Relaxed crystal structures

Ba3WN4 (Pbca), relaxed in r2SCAN:
{"group": "Pbca", "cell": {"a": 10.432, "b": 12.2, "c": 10.902}, "sites": [["Ba", "8c", 0.0319, 0.1051, 0.1249], ["Ba", "8c", 0.1251, 0.6432, 0.0294], ["Ba", "8c", 0.1993, 0.1196, 0.7216], ["W", "8c", 0.1982, 0.1141, 0.4038], ["N", "8c", 0.0731, 0.0161, 0.3472], ["N", "8c", 0.1206, 0.2191, 0.5034], ["N", "8c", 0.1894, 0.5367, 0.506], ["N", "8c", 0.2112, 0.6779, 0.2727]]}

CaSiN2 (Pbca), relaxed in r2SCAN:
{"group": "Pbca", "cell": {"a": 5.118, "b": 10.283, "c": 14.581}, "sites": [["Ca", "8c", 0.7594, 0.0136, 0.06], ["Ca", "8c", 0.8082, 0.2715, 0.1832], ["Si", "8c", 0.2712, 0.0131, 0.1896], ["Si", "8c", 0.2797, 0.2665, 0.0655], ["N", "8c", 0.5573, 0.3136, 0.005], ["N", "8c", 0.1308, 0.4119, 0.0994], ["N", "8c", 0.4409, 0.9784, 0.2904], ["N", "8c", 0.3514, 0.1741, 0.1621]]}

Li4TaN3 (Ibca), relaxed in r2SCAN:
{"group": "Ibca", "cell": {"a": 4.886, "b": 9.678, "c": 14.094}, "sites": [["Ta", "8e", 0, 0.25, 0.0809], ["Li", "8e", 0, 0.25, 0.2743], ["Li", "8c", 0.0934, 0, 0.25], ["Li", "16f", 0.0239, 0.9646, 0.0854], ["N", "8d", 0.25, 0.134, 0], ["N", "16f", 0.8181, 0.1246, 0.1636]]}

Li3MgSiN3 (Pbca), relaxed in r2SCAN:
{"group": "Pbca", "cell": {"a": 4.816, "b": 9.308, "c": 13.788}, "sites": [["Si", "8c", -0.018, 0.2555, 0.0799], ["Li", "8c", 0.0176, 0.2405, 0.2612], ["Li", "8c", 0.1463, -0.0074, 0.2613], ["Mg", "8c", 0.0243, 0.9568, 0.0905], ["Li", "8c", 0.9946, 0.5667, 0.086], ["N", "8c", 0.2228, 0.1608, 0], ["N", "8c", 0.8347, 0.1269, 0.1552], ["N", "8c", 0.1398, 0.3813, 0.1552]]}

LiAlSi2N4 (Pbca), relaxed in r2SCAN:
{"group": "Pbca", "cell": {"a": 11.922, "b": 10.74, "c": 4.89}, "sites": [["Li", "8c", 0.0025, 0.1715, 0.7924], ["Si", "8c", 0.12, 0.0781, 0.3293], ["Al", "8c", 0.2499, 0.1625, 0.824], ["Si", "8c", 0.3789, 0.0776, 0.3296], ["N", "8c", 0.0011, 0.1506, 0.2357], ["N", "8c", 0.1327, 0.0686, 0.6828], ["N", "8c", 0.25, 0.1645, 0.2192], ["N", "8c", 0.3653, 0.0679, 0.6838]]}

GaN (Pbca), relaxed in r2SCAN:
{"group": "Pbca", "cell": {"a": 25.512, "b": 5.522, "c": 5.218}, "sites": [["Ga", "8c", 0.0334, 0.0878, 0.8161], ["Ga", "8c", 0.0942, 0.584, 0.8198], ["Ga", "8c", 0.1567, 0.0836, 0.8194], ["Ga", "8c", 0.2189, 0.5834, 0.8192], ["N", "8c", 0.0332, 0.0853, 0.1959], ["N", "8c", 0.0945, 0.5846, 0.194], ["N", "8c", 0.1566, 0.0836, 0.195], ["N", "8c", 0.2189, 0.5837, 0.1949]]}

Zn3WN4 (Pbca), relaxed in r2SCAN:
{"group": "Pbca", "cell": {"a": 13.053, "b": 11.294, "c": 5.368}, "sites": [["Zn", "8c", 0.0033, 0.1689, 0.812], ["W", "8c", 0.125, 0.0831, 0.3173], ["Zn", "8c", 0.2506, 0.1675, 0.8211], ["Zn", "8c", 0.371, 0.0803, 0.313], ["N", "8c", 0.0082, 0.1622, 0.2026], ["N", "8c", 0.1255, 0.0839, 0.6643], ["N", "8c", 0.2428, 0.1627, 0.2018], ["N", "8c", 0.3727, 0.0735, 0.7044]]}

Zn2GaTaN4 (Pbca), relaxed in r2SCAN:
{"group": "Pbca", "cell": {"a": 13.158, "b": 11.372, "c": 5.307}, "sites": [["Zn", "8c", 0.003, 0.1713, 0.8176], ["Ta", "8c", 0.1262, 0.0831, 0.3208], ["Ga", "8c", 0.2529, 0.1681, 0.8185], ["Zn", "8c", 0.3722, 0.0801, 0.3119], ["N", "8c", 0.0059, 0.1602, 0.2115], ["N", "8c", 0.132, 0.0888, 0.6875], ["N", "8c", 0.2468, 0.171, 0.1896], ["N", "8c", 0.3697, 0.0806, 0.7105]]}

CaZn2WN4 (Pbca), relaxed in r2SCAN:
{"group": "Pbca", "cell": {"a": 13.697, "b": 11.845, "c": 5.35}, "sites": [["Ca", "8c", 0.0014, 0.1584, 0.7679], ["W", "8c", 0.1354, 0.0806, 0.3002], ["Zn", "8c", 0.2498, 0.168, 0.8031], ["Zn", "8c", 0.3675, 0.0832, 0.2969], ["N", "8c", 0.011, 0.1429, 0.2348], ["N", "8c", 0.1421, 0.0722, 0.6419], ["N", "8c", 0.244, 0.1691, 0.183], ["N", "8c", 0.3574, 0.0654, 0.6783]]}

Zn3MoN4 (Pbca), relaxed in r2SCAN:
{"group": "Pbca", "cell": {"a": 13.03, "b": 11.272, "c": 5.353}, "sites": [["Zn", "8c", 0.0036, 0.1689, 0.8115], ["Mo", "8c", 0.125, 0.083, 0.3168], ["Zn", "8c", 0.2505, 0.1675, 0.8211], ["Zn", "8c", 0.3709, 0.0801, 0.3125], ["N", "8c", 0.0082, 0.1622, 0.2026], ["N", "8c", 0.1257, 0.084, 0.6634], ["N", "8c", 0.2429, 0.1628, 0.2016], ["N", "8c", 0.3728, 0.0734, 0.7045]]}

Zn2GaVN4 (Pbca), relaxed in r2SCAN:
{"group": "Pbca", "cell": {"a": 12.879, "b": 11.044, "c": 5.216}, "sites": [["Zn", "8c", 0.0049, 0.1688, 0.8088], ["V", "8c", 0.126, 0.0829, 0.3147], ["Ga", "8c", 0.2501, 0.1663, 0.8138], ["Zn", "8c", 0.3726, 0.0787, 0.3064], ["N", "8c", 0.0125, 0.1567, 0.2091], ["N", "8c", 0.1308, 0.0882, 0.6599], ["N", "8c", 0.2435, 0.1673, 0.1893], ["N", "8c", 0.3702, 0.075, 0.7087]]}

Zn2GaTaN4 (Pmn21), relaxed in r2SCAN:
{"group": "Pmn2_1", "cell": {"a": 6.546, "b": 5.66, "c": 5.277}, "sites": [["Ga", "2a", 0, 0.1731, 0], ["Zn", "4b", 0.2502, 0.3315, 0.5002], ["Ta", "2a", 0, 0.8334, 0.5007], ["N", "2a", 0, 0.1535, 0.6308], ["N", "2a", 0, 0.8497, 0.1341], ["N", "4b", 0.2503, 0.6735, 0.6118]]}
